Relaxed structures: Fm-3m ThN(111) on Fddd TiSi2(001)

7 cells of ThN(111) on 4 of TiSi2(001), with [12-3] along [110]; the film is strained by −1.0% and −1.6% in the plane and +1.4% along its normal. The learned potential PET-MAD placed the film on the substrate, for up to three pairs of terminations. DFT then relaxed up to 6 Å on each side of the interface, with the rest of the substrate held and the rest of the film rigid, and the same atoms of each slab alone.

The interface (28 N, 48 Si, 28 Th and 24 Ti atoms), relaxed in r2SCAN+rVV10:
128
Lattice="9.513 0 0 4.7149 8.2623 0 0 0 38.4" pbc="T T F"
Ti 7.11 4.13 7.642
Ti 11.866 4.13 7.642
Ti 9.467 8.261 7.642
Ti 14.224 8.261 7.642
Si 2.381 1.488 7.664
Si 7.138 1.488 7.664
Si 4.732 2.642 7.666
Si 9.489 2.642 7.666
Si 4.739 5.619 7.664
Si 9.495 5.619 7.664
Si 7.09 6.773 7.666
Si 11.846 6.773 7.666
Ti 2.377 -0.001 9.745
Ti 7.134 -0.001 9.745
Ti 4.735 4.131 9.745
Ti 9.491 4.131 9.745
Si 4.777 1.376 9.773
Si 9.534 1.376 9.773
Si 2.334 2.752 9.772
Si 7.091 2.752 9.772
Si 7.135 5.507 9.773
Si 11.891 5.507 9.773
Si 4.692 6.883 9.772
Si 9.448 6.883 9.772
Si 1.158 0.661 11.878
Si 5.915 0.661 11.878
Ti 3.556 2.065 11.88
Ti 8.313 2.065 11.88
Si 5.951 3.47 11.877
Si 10.708 3.47 11.877
Si 3.515 4.792 11.878
Si 8.272 4.792 11.878
Ti 5.913 6.197 11.88
Ti 10.67 6.197 11.88
Si 8.309 7.601 11.877
Si 13.065 7.601 11.877
Si 8.315 0.648 14.019
Si 3.504 0.671 14.005
Ti 1.182 2.07 14.004
Ti 5.924 2.062 13.971
Si 3.57 3.469 14.018
Si 8.357 3.451 13.971
Si 5.847 4.813 13.974
Si 10.65 4.79 14.011
Ti 8.289 6.201 13.973
Ti 13.034 6.194 14.002
Si 5.903 7.613 14.023
Si 10.71 7.595 14.006
Ti 7.104 4.13 15.989
Ti 4.745 0.002 16.133
Si 7.14 1.341 16.069
Si 4.702 2.681 16.121
Si 9.516 5.577 16.115
Si 7.072 6.917 16.074
Si 2.385 1.441 16.17
Si 9.449 2.742 16.154
Ti 11.861 4.133 16.171
Si 4.756 5.524 16.164
Si 11.833 6.82 16.176
Ti 14.215 8.259 16.267
Si 7.096 2.727 18.003
Si 7.064 5.512 18.02
Ti 2.331 0.042 18.233
Ti 4.797 4.024 18.219
Ti 9.354 4.229 18.2
Ti 11.923 8.229 18.235
Si 4.874 1.249 18.411
Si 11.81 5.452 18.432
Si 9.333 6.916 18.355
Si 9.343 1.681 18.517
Si 2.318 2.881 18.467
Si 4.887 6.619 18.529
Th 6.765 2.396 20.822
Th 7.324 5.989 20.823
Th 3.944 4.821 20.928
Th 10.758 7.067 20.946
Th 9.404 0 21.039
Th 3.353 1.28 20.953
Th 10.122 3.519 20.98
N 1.302 1.624 22.403
N 4.724 2.837 22.363
N 8.057 3.988 22.414
N 11.433 5.118 22.426
N 5.391 6.282 22.428
N 8.696 7.523 22.384
N 7.31 0.457 22.461
Th 5.34 0.846 23.909
Th 8.737 2.009 23.914
Th 2.629 3.192 23.928
Th 6.021 4.364 23.893
Th 9.401 5.552 23.892
Th 12.802 6.716 23.915
Th 6.676 7.915 23.914
N 9.406 0.037 25.488
N 3.309 1.214 25.495
N 6.72 2.403 25.471
N 10.096 3.587 25.476
N 3.966 4.76 25.489
N 7.383 5.942 25.462
N 10.764 7.13 25.462
Th 7.393 0.438 26.947
Th 1.271 1.618 26.947
Th 4.663 2.799 26.947
Th 8.054 3.979 26.947
Th 11.446 5.159 26.947
Th 5.324 6.34 26.947
Th 8.716 7.52 26.947
N 5.359 0.836 28.228
N 8.75 2.016 28.228
N 2.629 3.196 28.228
N 6.021 4.377 28.228
N 9.412 5.557 28.228
N 12.804 6.737 28.228
N 6.682 7.918 28.228
Th 9.431 0.043 30.1
Th 3.31 1.223 30.1
Th 6.701 2.403 30.1
Th 10.093 3.584 30.1
Th 3.971 4.764 30.1
Th 7.363 5.944 30.1
Th 10.754 7.125 30.1
N 7.389 0.44 30.909
N 1.268 1.621 30.909
N 4.659 2.801 30.909
N 8.051 3.981 30.909
N 11.442 5.162 30.909
N 5.321 6.342 30.909
N 8.712 7.522 30.909

The strained slab of Fm-3m ThN(111) alone (28 N and 28 Th atoms), relaxed in r2SCAN+rVV10:
56
Lattice="9.513 0 0 4.7149 8.2623 0 0 0 23.04" pbc="T T F"
Th 9.404 0.05 6.545
Th 3.282 1.23 6.545
Th 6.674 2.41 6.546
Th 10.066 3.591 6.545
Th 3.944 4.771 6.546
Th 7.336 5.952 6.546
Th 10.727 7.132 6.545
N 7.365 0.433 7.939
N 1.244 1.614 7.939
N 4.635 2.794 7.939
N 8.027 3.974 7.938
N 11.418 5.154 7.938
N 5.296 6.335 7.938
N 8.688 7.515 7.939
Th 5.331 0.841 9.454
Th 8.723 2.021 9.454
Th 2.601 3.202 9.454
Th 5.993 4.382 9.454
Th 9.385 5.562 9.454
Th 12.776 6.742 9.454
Th 6.655 7.923 9.454
N 9.406 0.047 11.002
N 3.285 1.227 11.002
N 6.676 2.408 11.002
N 10.068 3.588 11.003
N 3.947 4.768 11.002
N 7.338 5.949 11.002
N 10.729 7.129 11.002
Th 7.364 0.443 12.487
Th 1.243 1.623 12.487
Th 4.634 2.803 12.487
Th 8.026 3.984 12.487
Th 11.417 5.164 12.487
Th 5.296 6.345 12.487
Th 8.687 7.525 12.487
N 5.33 0.841 13.768
N 8.722 2.021 13.768
N 2.6 3.201 13.768
N 5.992 4.382 13.768
N 9.383 5.562 13.768
N 12.775 6.742 13.768
N 6.654 7.923 13.768
Th 9.403 0.048 15.639
Th 3.281 1.228 15.639
Th 6.673 2.408 15.639
Th 10.064 3.589 15.639
Th 3.943 4.769 15.639
Th 7.334 5.949 15.639
Th 10.726 7.13 15.639
N 7.36 0.445 16.448
N 1.239 1.626 16.448
N 4.63 2.806 16.448
N 8.022 3.986 16.448
N 11.414 5.167 16.448
N 5.292 6.347 16.448
N 8.684 7.527 16.448

The interface (28 N, 48 Si, 28 Th and 24 Ti atoms), relaxed in r2SCAN+rVV10:
128
Lattice="9.513 0 0 4.7149 8.2623 0 0 0 35.84" pbc="T T F"
Si 2.381 1.488 6.777
Si 7.138 1.488 6.777
Si 4.732 2.642 6.779
Si 9.489 2.642 6.779
Ti 7.11 4.13 6.755
Ti 11.866 4.13 6.755
Si 4.739 5.619 6.777
Si 9.495 5.619 6.777
Si 7.09 6.773 6.779
Si 11.846 6.773 6.779
Ti 9.467 8.261 6.755
Ti 14.224 8.261 6.755
Ti 2.377 -0.001 8.858
Ti 7.134 -0.001 8.858
Si 4.777 1.376 8.885
Si 9.534 1.376 8.885
Si 2.334 2.752 8.884
Si 7.091 2.752 8.884
Ti 4.735 4.131 8.858
Ti 9.491 4.131 8.858
Si 7.135 5.507 8.885
Si 11.891 5.507 8.885
Si 4.692 6.883 8.884
Si 9.448 6.883 8.884
Si 1.158 0.661 10.99
Si 5.915 0.661 10.99
Ti 3.556 2.065 10.993
Ti 8.313 2.065 10.993
Si 5.951 3.47 10.99
Si 10.708 3.47 10.99
Si 3.515 4.792 10.99
Si 8.272 4.792 10.99
Ti 5.913 6.197 10.993
Ti 10.67 6.197 10.993
Si 8.309 7.601 10.99
Si 13.065 7.601 10.99
Si 3.513 0.672 13.108
Si 8.298 0.665 13.124
Ti 1.181 2.071 13.089
Ti 5.937 2.057 13.119
Si 3.582 3.468 13.143
Si 8.322 3.474 13.112
Si 5.903 4.788 13.137
Si 10.669 4.786 13.109
Ti 3.551 6.206 13.122
Ti 8.301 6.191 13.099
Si 5.956 7.587 13.116
Si 10.694 7.607 13.108
Ti 4.754 0.049 15.222
Si 2.392 1.424 15.239
Si 9.444 2.74 15.167
Si 4.694 2.753 15.232
Si 4.806 5.473 15.229
Si 9.533 5.479 15.197
Si 7.09 6.858 15.23
Ti 4.713 8.203 15.243
Si 7.165 1.36 15.293
Ti 7.115 4.094 15.323
Ti 11.867 4.152 15.314
Si 11.774 6.87 15.251
Si 9.405 6.821 17.127
Si 9.624 1.446 17.151
Si 4.492 1.451 17.444
Ti 9.486 4.095 17.431
Si 12.267 5.756 17.418
Ti 7.114 8.232 17.401
Si 7.218 2.538 17.496
Si 2.259 2.746 17.499
Ti 4.775 4.099 17.474
Si 7.235 5.551 17.464
Si 4.973 6.849 17.506
Ti 11.739 8.24 17.467
N 7.346 1.425 18.946
N 3.966 0.622 19.036
N 10.785 3.335 18.951
N 8.036 4.907 18.969
N 11.795 6.542 18.97
N 5.408 7.709 19.058
N 4.734 4.133 19.417
Th 9.449 6.827 20.095
Th 1.984 1.034 20.325
Th 5.415 2.107 20.31
Th 6.134 5.696 20.337
Th 8.792 3.247 20.397
Th 2.694 4.549 20.407
Th 12.893 8.032 20.461
N 7.489 7.314 21.723
N 6.017 0.088 21.76
N 3.382 2.514 21.808
N 6.766 3.687 21.826
N 10.089 4.928 21.772
N 9.531 1.347 21.893
N 4.101 6.067 21.865
Th 4.068 0.549 23.344
Th 7.453 1.728 23.395
Th 10.848 2.938 23.39
Th 4.74 4.101 23.392
Th 8.124 5.286 23.359
Th 11.497 6.469 23.376
Th 5.401 7.646 23.393
N 2.026 0.955 24.868
N 5.418 2.135 24.868
N 8.809 3.316 24.868
N 2.688 4.496 24.868
N 6.08 5.676 24.868
N 9.471 6.857 24.868
N 12.863 8.037 24.868
Th 6.106 0.171 26.369
Th 9.497 1.351 26.369
Th 3.376 2.532 26.369
Th 6.767 3.712 26.369
Th 10.159 4.892 26.369
Th 4.037 6.073 26.369
Th 7.429 7.253 26.369
N 4.072 0.568 27.864
N 7.463 1.748 27.864
N 10.855 2.928 27.864
N 4.734 4.109 27.864
N 8.125 5.289 27.864
N 11.517 6.469 27.864
N 5.395 7.65 27.864
Th 2.03 0.962 29.258
Th 5.422 2.142 29.258
Th 8.813 3.322 29.258
Th 2.692 4.503 29.258
Th 6.083 5.683 29.258
Th 9.475 6.863 29.258
Th 12.867 8.044 29.258

The strained slab of Fm-3m ThN(111) alone (28 N and 28 Th atoms), relaxed in r2SCAN+rVV10:
56
Lattice="9.513 0 0 4.7149 8.2623 0 0 0 23.04" pbc="T T F"
N 4.079 0.563 6.557
N 7.471 1.743 6.558
N 10.862 2.923 6.558
N 4.741 4.104 6.558
N 8.132 5.284 6.558
N 11.524 6.464 6.558
N 5.402 7.644 6.558
Th 2.038 0.963 7.311
Th 5.43 2.143 7.311
Th 8.822 3.324 7.311
Th 2.7 4.504 7.311
Th 6.092 5.684 7.311
Th 9.483 6.865 7.31
Th 12.875 8.045 7.311
N 6.12 0.157 9.233
N 9.512 1.338 9.233
N 3.39 2.518 9.233
N 6.782 3.698 9.233
N 10.173 4.879 9.233
N 4.052 6.059 9.233
N 7.444 7.239 9.233
Th 4.081 0.563 10.548
Th 7.472 1.743 10.548
Th 10.864 2.923 10.548
Th 4.743 4.104 10.548
Th 8.134 5.284 10.548
Th 11.526 6.465 10.548
Th 5.404 7.645 10.548
N 2.039 0.956 12.056
N 5.431 2.136 12.056
N 8.822 3.316 12.056
N 2.701 4.497 12.056
N 6.092 5.677 12.056
N 9.484 6.857 12.056
N 12.876 8.038 12.056
Th 6.119 0.171 13.556
Th 9.51 1.352 13.556
Th 3.389 2.532 13.556
Th 6.78 3.712 13.556
Th 10.172 4.893 13.556
Th 4.05 6.073 13.556
Th 7.442 7.253 13.556
N 4.085 0.568 15.052
N 7.476 1.748 15.052
N 10.868 2.929 15.052
N 4.747 4.109 15.052
N 8.138 5.289 15.052
N 11.53 6.47 15.052
N 5.408 7.65 15.052
Th 2.043 0.962 16.446
Th 5.435 2.142 16.446
Th 8.826 3.323 16.446
Th 2.705 4.503 16.446
Th 6.096 5.683 16.446
Th 9.488 6.864 16.446
Th 12.879 8.044 16.446
